Relaxed structures: In0.1875Ga0.8125As/Al0.125Ga0.875As0.875Sb0.125 on GaAs(001)

Each layer is strained to the substrate's lattice, and an alloy is one quasirandom cell.

A superlattice of the two layers (Al3As46Ga41In4Sb2), relaxed in r2SCAN:
96
Lattice="7.9917 0 0 0 7.9917 0 0 0 34.7307" pbc="T T T"
In 0 0.018 0.736
Ga 3.997 0.001 0.673
Ga 4 3.995 0.681
Ga 7.988 3.987 0.736
As 2.029 3.992 2.138
As 5.963 3.992 2.144
As 2.121 0.004 2.215
As 5.872 0.004 2.218
Ga 2.061 2.014 3.598
Ga 5.932 2.013 3.601
Ga 2.057 5.979 3.592
Ga 5.935 5.979 3.594
As 0.001 1.998 4.9
As 0.001 5.994 4.898
As 3.996 2.01 5.12
As 3.996 5.982 5.113
In 0.001 0 6.538
In 0 3.996 6.54
Ga 3.996 3.997 6.551
Ga 3.996 7.99 6.556
As 2.088 0 8.086
As 5.904 0 8.086
As 2.102 3.997 8.067
As 5.89 3.997 8.067
Ga 2.054 2.01 9.491
Ga 5.938 2.01 9.492
Ga 2.053 5.982 9.491
Ga 5.939 5.982 9.492
As 0.001 2.083 10.825
As 0.001 5.909 10.826
As 3.995 1.994 10.991
As 3.995 5.998 10.99
Ga 0.001 3.996 12.341
In 0.001 0 12.365
Ga 3.995 -0.001 12.424
Ga 3.994 3.997 12.404
As 1.984 3.998 13.811
As 6.007 3.997 13.803
As 2.074 0 13.914
As 5.918 0 13.912
Ga 2.008 2.025 15.279
Ga 5.983 2.028 15.273
Ga 2.006 5.969 15.282
Ga 5.984 5.965 15.275
As 3.999 2.028 16.706
As 7.987 2.005 16.689
As 3.999 5.965 16.713
As 7.987 5.987 16.693
Ga 4.005 0.004 18.097
Al 7.979 0.002 18.101
Ga 0 3.994 18.125
Ga 3.996 3.993 18.156
As 1.998 0.004 19.494
As 5.991 0.006 19.541
As 1.993 3.99 19.56
As 5.998 3.989 19.564
Ga 2.008 6.022 20.935
Ga 1.996 1.968 20.953
Ga 5.992 1.994 20.992
Ga 5.983 5.998 20.965
As 0.016 6.018 22.342
As 0.017 1.975 22.396
As 3.975 1.977 22.399
As 3.979 6.011 22.39
Ga 0.076 4.026 23.739
Ga 3.905 3.997 23.782
Ga 0.002 7.961 23.828
Ga 3.994 7.987 23.861
As 1.971 4.019 25.268
Sb 6.006 4.009 25.287
As 1.978 7.971 25.272
As 6.015 7.96 25.281
Al 1.896 1.996 26.651
Ga 1.994 6 26.747
Ga 6.098 1.894 26.757
Ga 5.997 6.078 26.842
As 0.037 1.972 28.234
Sb 3.977 1.973 28.214
As 0.023 6.017 28.231
As 3.975 6.032 28.229
Ga 0.002 4.001 29.641
Ga 4.001 4.088 29.691
Al 0.024 7.986 29.692
Ga 3.972 7.914 29.781
As 2 4.017 31.089
As 5.998 4.017 31.087
As 6.018 7.972 31.133
As 1.973 7.973 31.18
Ga 2.013 2.029 32.534
Ga 5.982 2.018 32.519
Ga 1.989 5.963 32.574
Ga 6.006 5.974 32.557
As 7.989 2.097 33.922
As 4.001 2.005 33.975
As 7.989 5.902 33.972
As 4.002 5.987 33.982
